Relaxed structures from a DFT study of AlMe2(OiPr) adsorbed on bare RuAl(110)

They can include metastable forms and reference structures, such as a clean host or a free molecule. Learned potentials proposed many of the starting structures, and made any amorphous part.

A slab (Al33C5H13ORu32), relaxed in r2SCAN+rVV10 with the first 32 atoms held:
84
Lattice="11.9071 0 0 -5.9535 8.4196 0 0 0 30" pbc="T T F"
Al 1.488 0 5
Al 4.465 0 5
Al 7.442 0 5
Al 10.419 0 5
Ru 0 2.105 5
Ru 2.977 2.105 5
Ru 5.954 2.105 5
Ru 8.93 2.105 5
Al -1.488 4.21 5
Al 1.488 4.21 5
Al 4.465 4.21 5
Al 7.442 4.21 5
Ru -2.977 6.315 5
Ru 0 6.315 5
Ru 2.977 6.315 5
Ru 5.954 6.315 5
Ru 0 0 7.105
Ru 2.977 0 7.105
Ru 5.954 0 7.105
Ru 8.93 0 7.105
Al -1.488 2.105 7.105
Al 1.488 2.105 7.105
Al 4.465 2.105 7.105
Al 7.442 2.105 7.105
Ru -2.977 4.21 7.105
Ru 0 4.21 7.105
Ru 2.977 4.21 7.105
Ru 5.954 4.21 7.105
Al -4.465 6.315 7.105
Al -1.488 6.315 7.105
Al 1.488 6.315 7.105
Al 4.465 6.315 7.105
Al 1.476 0.001 9.201
Al 4.475 0 9.198
Al 7.424 0.004 9.221
Ru -0.005 2.112 9.183
Ru 2.972 2.102 9.181
Ru 5.958 2.103 9.191
Ru 8.934 2.105 9.188
Al -1.492 4.219 9.192
Al 1.487 4.21 9.183
Al 4.463 4.209 9.188
Al 7.449 4.208 9.181
Ru -2.983 6.321 9.188
Ru 0.015 6.322 9.226
Ru 2.962 6.32 9.233
Ru 5.959 6.306 9.184
Al 4.489 8.413 9.154
Ru 8.998 0.023 11.259
Al 1.472 2.046 11.275
Al -1.49 2.141 11.283
Al 4.455 2.137 11.255
Al 7.452 2.08 11.271
Ru 0.012 4.166 11.28
Ru 2.957 4.151 11.276
Ru 5.985 4.203 11.273
Ru 8.906 4.218 11.287
Al -4.477 6.339 11.296
Al -1.487 6.29 11.255
Al 4.483 6.259 11.266
Ru -2.983 8.412 11.261
Ru 5.886 8.406 11.298
Ru 5.885 0.054 11.449
Al 1.47 6.321 11.397
H 2.721 4.638 13.342
O 1.606 6.372 13.32
Al 1.507 8.206 13.368
H 0.269 4.142 13.554
H -1.685 8.249 13.562
C 5.329 0.074 13.677
C 2.075 5.237 14.046
H 5.373 1.054 14.16
C 0.888 4.382 14.44
H -0.308 7.747 14.43
H 8.093 1.757 14.847
C 8.266 0.678 14.916
H 1.209 3.435 14.877
H 3.788 6.251 14.864
H 9.348 0.53 14.952
H 0.252 4.914 15.152
C 2.941 5.655 15.211
H 3.324 4.774 15.729
H 7.847 0.335 15.867
H 2.364 6.253 15.921

A slab (Al33C5H13ORu32), relaxed in r2SCAN+rVV10 with the first 32 atoms held:
84
Lattice="11.9071 0 0 -5.9535 8.4196 0 0 0 30" pbc="T T F"
Al 1.488 0 5
Al 4.465 0 5
Al 7.442 0 5
Al 10.419 0 5
Ru 0 2.105 5
Ru 2.977 2.105 5
Ru 5.954 2.105 5
Ru 8.93 2.105 5
Al -1.488 4.21 5
Al 1.488 4.21 5
Al 4.465 4.21 5
Al 7.442 4.21 5
Ru -2.977 6.315 5
Ru 0 6.315 5
Ru 2.977 6.315 5
Ru 5.954 6.315 5
Ru 0 0 7.105
Ru 2.977 0 7.105
Ru 5.954 0 7.105
Ru 8.93 0 7.105
Al -1.488 2.105 7.105
Al 1.488 2.105 7.105
Al 4.465 2.105 7.105
Al 7.442 2.105 7.105
Ru -2.977 4.21 7.105
Ru 0 4.21 7.105
Ru 2.977 4.21 7.105
Ru 5.954 4.21 7.105
Al -4.465 6.315 7.105
Al -1.488 6.315 7.105
Al 1.488 6.315 7.105
Al 4.465 6.315 7.105
Al 1.494 0.005 9.189
Al 7.441 0.002 9.189
Al 10.416 0.003 9.176
Ru -0.01 2.108 9.183
Ru 3.002 2.115 9.227
Ru 5.935 2.097 9.231
Ru 8.935 2.102 9.19
Al -1.488 4.211 9.205
Al 1.476 4.206 9.206
Al 4.466 4.211 9.2
Al 7.459 4.204 9.154
Ru -2.982 6.316 9.191
Ru -0.004 6.312 9.181
Ru 2.988 6.31 9.185
Ru 5.952 6.326 9.193
Al -1.492 8.412 9.203
Al 1.478 2.034 11.218
Al 1.489 6.372 11.221
Ru 8.964 0.007 11.271
Al -1.479 2.146 11.298
Al 7.449 2.087 11.273
Ru 5.986 4.233 11.274
Ru 8.883 4.199 11.282
Al -1.476 6.248 11.28
Al 4.449 6.278 11.288
Al 7.435 6.321 11.3
Ru -2.976 8.361 11.3
Ru -0.002 8.378 11.297
Ru 5.916 8.407 11.267
Al 4.45 2.08 11.441
Ru 0.055 4.198 11.373
Ru 2.868 4.245 11.419
H 0.431 4.219 13.208
C 1.604 4.214 13.209
Al 4.519 4.054 13.324
O 4.473 2.216 13.379
H -2.72 8.197 13.359
H -0.211 8.206 13.351
H 1.781 3.332 13.833
H 1.793 5.094 13.831
C 3.227 0.376 14.305
C 5.751 0.388 14.295
H 2.327 0.986 14.336
H 6.643 1.011 14.314
C 4.486 1.216 14.398
C 4.592 4.795 15.134
H 4.498 5.884 15.112
H -2.772 8.051 15.103
H -0.143 8.068 15.097
H 4.488 1.745 15.36
H 5.543 4.563 15.623
H 3.79 4.409 15.771

The free adsorbate (AlC5H13O), relaxed in r2SCAN+rVV10:
20
AlC5H13O
Al -0.022 -1.4 0.154
C 1.234 -2.877 0.267
H 0.921 -3.611 1.015
H 2.242 -2.548 0.524
H 1.294 -3.421 -0.681
C -1.913 -1.646 -0.252
H -2.167 -2.698 -0.404
H -2.211 -1.103 -1.154
H -2.551 -1.271 0.553
C -0.966 1.804 -0.276
C 0.32 1.502 0.477
C 1.495 2.283 -0.088
O 0.635 0.129 0.449
H -1.197 2.87 -0.238
H -1.809 1.257 0.149
H -0.862 1.516 -1.326
H 0.184 1.792 1.529
H 2.407 2.039 0.458
H 1.645 2.023 -1.139
H 1.321 3.358 -0.018

A slab (Al33C5H13ORu32), relaxed in rev-vdW-DF2 with the first 32 atoms held:
84
Lattice="11.9714 0 0 -5.9857 8.465 0 0 0 30.162" pbc="T T F"
Al 1.496 0 5.027
Al 4.489 0 5.027
Al 7.482 0 5.027
Al 10.475 0 5.027
Ru 0 2.116 5.027
Ru 2.993 2.116 5.027
Ru 5.986 2.116 5.027
Ru 8.978 2.116 5.027
Al -1.496 4.233 5.027
Al 1.496 4.233 5.027
Al 4.489 4.233 5.027
Al 7.482 4.233 5.027
Ru -2.993 6.349 5.027
Ru 0 6.349 5.027
Ru 2.993 6.349 5.027
Ru 5.986 6.349 5.027
Ru 0 0 7.143
Ru 2.993 0 7.143
Ru 5.986 0 7.143
Ru 8.978 0 7.143
Al -1.496 2.116 7.143
Al 1.496 2.116 7.143
Al 4.489 2.116 7.143
Al 7.482 2.116 7.143
Ru -2.993 4.233 7.143
Ru 0 4.233 7.143
Ru 2.993 4.233 7.143
Ru 5.986 4.233 7.143
Al -4.489 6.349 7.143
Al -1.496 6.349 7.143
Al 1.496 6.349 7.143
Al 4.489 6.349 7.143
Al 10.471 0.006 9.238
Ru -0.003 2.121 9.229
Ru 3.002 2.119 9.23
Ru 5.985 2.105 9.239
Ru 8.975 2.115 9.241
Al 4.481 4.229 9.249
Al 7.496 4.235 9.202
Ru -2.99 6.349 9.241
Ru -0.009 6.342 9.231
Al -4.494 8.461 9.23
Al -1.497 8.459 9.215
Al 1.505 8.457 9.232
Al -1.492 4.23 9.255
Al 1.492 4.234 9.256
Ru 3.02 6.335 9.273
Ru 5.968 6.352 9.281
Ru -0.015 0.038 11.333
Ru 5.95 0.012 11.303
Ru 8.986 0.066 11.341
Al 1.501 2.045 11.298
Ru 5.999 4.211 11.317
Ru 8.93 4.249 11.323
Al 1.494 6.428 11.29
Ru -2.959 8.444 11.305
Al 4.467 2.14 11.361
Al 7.47 2.119 11.389
Al -1.484 2.195 11.361
Ru 0.067 4.247 11.417
Al -1.479 6.305 11.389
Al -4.495 6.363 11.366
Ru 2.882 4.19 11.487
Al 4.465 6.374 11.518
H 0.427 4.234 13.271
C 1.606 4.221 13.282
H 11.782 0.154 13.436
Al 4.561 4.364 13.403
H 9.203 0.152 13.452
O 4.501 6.216 13.471
H 1.782 3.33 13.906
H 1.8 5.108 13.908
C 3.245 8.05 14.425
C 5.782 8.045 14.408
C 4.513 7.214 14.506
H 2.341 7.431 14.494
H 6.682 7.42 14.457
H -0.161 0.343 15.2
H 9.201 0.352 15.214
H 4.557 2.499 15.174
C 4.652 3.596 15.212
H 4.52 6.671 15.47
H 5.618 3.825 15.691
H 3.853 3.979 15.868

A slab (Al33C5H13ORu32), relaxed in vdW-DF2 with the first 32 atoms held:
84
Lattice="12.2309 0 0 -6.1155 8.6486 0 0 0 30.816" pbc="T T F"
Al 1.528 0 5.136
Al 4.586 0 5.136
Al 7.644 0 5.136
Al 10.702 0 5.136
Ru 0 2.162 5.136
Ru 3.058 2.162 5.136
Ru 6.116 2.162 5.136
Ru 9.173 2.162 5.136
Al -1.529 4.324 5.136
Al 1.529 4.324 5.136
Al 4.586 4.324 5.136
Al 7.644 4.324 5.136
Ru -3.058 6.487 5.136
Ru 0 6.487 5.136
Ru 3.058 6.487 5.136
Ru 6.116 6.487 5.136
Ru 0 0 7.298
Ru 3.058 0 7.298
Ru 6.116 0 7.298
Ru 9.173 0 7.298
Al -1.528 2.162 7.298
Al 1.529 2.162 7.298
Al 4.586 2.162 7.298
Al 7.644 2.162 7.298
Ru -3.058 4.324 7.298
Ru 0 4.324 7.298
Ru 3.058 4.324 7.298
Ru 6.116 4.324 7.298
Al -4.586 6.487 7.298
Al -1.528 6.487 7.298
Al 1.529 6.487 7.298
Al 4.586 6.487 7.298
Al 10.705 0.001 9.428
Ru -0.004 2.17 9.42
Ru 3.061 2.163 9.43
Ru 6.119 2.163 9.429
Ru 9.169 2.155 9.425
Al -1.544 4.323 9.435
Al 1.553 4.327 9.449
Al 7.665 4.328 9.399
Ru -3.053 6.494 9.425
Ru -0.005 6.477 9.431
Al -4.594 8.645 9.422
Al -1.522 8.648 9.424
Al 1.526 8.635 9.427
Al 4.555 4.319 9.476
Ru 3.083 6.475 9.487
Ru 6.093 6.476 9.487
Ru -0.019 4.333 11.544
Ru -0.001 0.069 11.565
Ru 9.169 0.051 11.563
Al 7.634 2.149 11.604
Al -1.549 2.214 11.595
Al 1.531 2.15 11.556
Al 4.591 2.151 11.571
Ru 6.142 4.299 11.56
Ru 9.118 4.34 11.581
Al -4.579 6.518 11.579
Al -1.538 6.468 11.622
Al 1.533 6.497 11.572
Ru -3.045 8.64 11.558
Ru -0.014 8.635 11.57
Ru 3.021 4.27 11.76
Al 4.586 6.548 11.828
Al 4.633 4.482 13.796
O 4.726 6.352 13.772
H 1.612 4.261 13.947
H 12.124 0.114 14.019
H 9.448 0.054 14.075
C 2.626 4.089 14.305
H 2.661 3.083 14.73
C 4.723 7.261 14.936
H 6.884 7.512 14.931
C 5.985 8.129 14.921
H 2.549 7.412 15.01
C 3.42 8.069 14.971
H 2.751 4.817 15.122
H 6.789 3.944 15.157
H 5.65 2.6 15.252
C 5.729 3.693 15.254
H 9.516 0.078 15.844
H 12.119 0.146 15.788
H 4.76 6.612 15.819
H 5.391 4.043 16.238

A slab (Al33C5H13ORu32), relaxed in rev-vdW-DF2 with the first 32 atoms held:
84
Lattice="11.9714 0 0 -5.9857 8.465 0 0 0 30.162" pbc="T T F"
Al 1.496 0 5.027
Al 4.489 0 5.027
Al 7.482 0 5.027
Al 10.475 0 5.027
Ru 0 2.116 5.027
Ru 2.993 2.116 5.027
Ru 5.986 2.116 5.027
Ru 8.978 2.116 5.027
Al -1.496 4.233 5.027
Al 1.496 4.233 5.027
Al 4.489 4.233 5.027
Al 7.482 4.233 5.027
Ru -2.993 6.349 5.027
Ru 0 6.349 5.027
Ru 2.993 6.349 5.027
Ru 5.986 6.349 5.027
Ru 0 0 7.143
Ru 2.993 0 7.143
Ru 5.986 0 7.143
Ru 8.978 0 7.143
Al -1.496 2.116 7.143
Al 1.496 2.116 7.143
Al 4.489 2.116 7.143
Al 7.482 2.116 7.143
Ru -2.993 4.233 7.143
Ru 0 4.233 7.143
Ru 2.993 4.233 7.143
Ru 5.986 4.233 7.143
Al -4.489 6.349 7.143
Al -1.496 6.349 7.143
Al 1.496 6.349 7.143
Al 4.489 6.349 7.143
Al 1.502 0.006 9.231
Al 7.48 0.005 9.231
Al 10.473 0.005 9.216
Ru -0.009 2.123 9.231
Ru 8.983 2.116 9.24
Al 7.496 4.228 9.201
Ru -2.997 6.349 9.241
Ru -0.004 6.345 9.229
Ru 3.002 6.346 9.23
Ru 5.985 6.36 9.241
Al -1.5 8.46 9.238
Ru 3.018 2.129 9.273
Ru 5.966 2.113 9.279
Al -1.493 4.235 9.256
Al 1.491 4.231 9.256
Al 4.481 4.236 9.25
Ru 9.016 0.02 11.31
Al 1.494 2.037 11.294
Ru 8.927 4.222 11.325
Ru 6.002 4.255 11.318
Al 1.502 6.417 11.299
Ru -2.987 8.398 11.334
Ru -0.01 8.427 11.332
Ru 5.945 8.453 11.308
Al 7.478 2.102 11.359
Al -1.483 2.165 11.385
Ru 0.065 4.219 11.414
Al -1.48 6.274 11.364
Al 4.465 6.32 11.36
Al 7.468 6.351 11.389
Al 4.466 2.087 11.518
Ru 2.881 4.27 11.487
H 0.427 4.253 13.27
C 1.605 4.253 13.282
Al 4.559 4.096 13.401
H -0.191 8.306 13.43
O 4.501 2.244 13.471
H -2.773 8.316 13.452
H 1.787 3.366 13.911
H 1.793 5.143 13.903
C 3.248 0.411 14.429
C 5.785 0.415 14.402
H 6.686 1.04 14.447
H 2.346 1.031 14.507
C 4.517 1.247 14.505
C 4.65 4.865 15.21
H 4.557 5.961 15.173
H -2.762 8.105 15.214
H -0.154 8.116 15.194
H 4.528 1.789 15.47
H 5.614 4.632 15.692
H 3.849 4.482 15.864

A slab (Al33C5H13ORu32), relaxed in vdW-DF2 with the first 32 atoms held:
84
Lattice="12.2309 0 0 -6.1155 8.6486 0 0 0 30.816" pbc="T T F"
Al 1.528 0 5.136
Al 4.586 0 5.136
Al 7.644 0 5.136
Al 10.702 0 5.136
Ru 0 2.162 5.136
Ru 3.058 2.162 5.136
Ru 6.116 2.162 5.136
Ru 9.173 2.162 5.136
Al -1.529 4.324 5.136
Al 1.529 4.324 5.136
Al 4.586 4.324 5.136
Al 7.644 4.324 5.136
Ru -3.058 6.487 5.136
Ru 0 6.487 5.136
Ru 3.058 6.487 5.136
Ru 6.116 6.487 5.136
Ru 0 0 7.298
Ru 3.058 0 7.298
Ru 6.116 0 7.298
Ru 9.173 0 7.298
Al -1.528 2.162 7.298
Al 1.529 2.162 7.298
Al 4.586 2.162 7.298
Al 7.644 2.162 7.298
Ru -3.058 4.324 7.298
Ru 0 4.324 7.298
Ru 3.058 4.324 7.298
Ru 6.116 4.324 7.298
Al -4.586 6.487 7.298
Al -1.528 6.487 7.298
Al 1.529 6.487 7.298
Al 4.586 6.487 7.298
Al 1.529 0.009 9.425
Al 7.644 0.006 9.424
Al 10.702 0.005 9.417
Ru -0.007 2.172 9.427
Ru 9.178 2.162 9.432
Al 4.571 4.33 9.449
Al 7.66 4.318 9.396
Ru -3.063 6.484 9.433
Ru -0.005 6.478 9.421
Ru 3.067 6.478 9.427
Ru 6.116 6.494 9.436
Al -1.532 8.642 9.423
Ru 3.09 2.182 9.484
Ru 6.093 2.162 9.485
Al -1.524 4.325 9.461
Al 1.53 4.322 9.462
Al 1.529 2.077 11.533
Al 1.534 6.565 11.526
Ru 9.204 0.025 11.561
Al 7.644 2.148 11.597
Al -1.522 2.211 11.623
Ru 0.045 4.31 11.631
Ru 6.109 4.346 11.569
Ru 9.107 4.318 11.576
Al -1.517 6.412 11.605
Al 4.556 6.464 11.588
Al 7.62 6.487 11.629
Ru -3.052 8.576 11.56
Ru -0.016 8.612 11.557
Ru 6.078 8.64 11.563
Al 4.554 2.112 11.833
Ru 2.928 4.379 11.799
Al 4.681 4.199 13.709
H 0.616 4.372 13.668
C 1.74 4.385 13.742
O 4.627 2.339 13.805
H -0.157 8.604 14.049
H -2.826 8.611 14.086
H 1.95 5.283 14.326
H 1.961 3.505 14.351
C 3.357 0.591 14.987
C 5.919 0.584 14.953
H 2.471 1.227 15.029
H 6.808 1.217 14.967
C 4.641 1.429 14.968
H 4.803 6.119 15.425
C 4.862 5.028 15.498
H -0.167 8.567 15.82
H 4.655 2.077 15.851
H 5.83 4.783 15.949
H -2.767 8.575 15.856
H 4.08 4.699 16.19
